Relaxed crystal structures

Li2HgO2 (I4/mmm), relaxed in HSE06:
{"group": "I4/mmm", "cell": {"a": 3.055, "c": 12.512}, "sites": [["Li", "4e", 0, 0, 0.3104], ["Hg", "2a", 0, 0, 0], ["O", "4e", 0, 0, 0.1572]]}

K2HgSe2 (I4/mmm), relaxed in HSE06:
{"group": "I4/mmm", "cell": {"a": 4.77, "c": 17.084}, "sites": [["K", "4e", 0, 0, 0.339], ["Hg", "2a", 0, 0, 0], ["Se", "4e", 0, 0, 0.142]]}

Tm2PtN2 (I4/mmm), relaxed in HSE06:
{"group": "I4/mmm", "cell": {"a": 3.358, "c": 12.588}, "sites": [["Tm", "4e", 0, 0, 0.3442], ["Pt", "2a", 0, 0, 0], ["N", "4e", 0, 0, 0.1659]]}

Cs2HgSe2 (I4/mmm), relaxed in HSE06:
{"group": "I4/mmm", "cell": {"a": 5.266, "c": 17.642}, "sites": [["Cs", "4e", 0, 0, 0.343], ["Hg", "2a", 0, 0, 0], ["Se", "4e", 0, 0, 0.1375]]}

Cs2HgSe2 (I4/mmm), relaxed in HSEsol:
{"group": "I4/mmm", "cell": {"a": 5.168, "c": 17.344}, "sites": [["Cs", "4e", 0, 0, 0.3425], ["Hg", "2a", 0, 0, 0], ["Se", "4e", 0, 0, 0.1387]]}
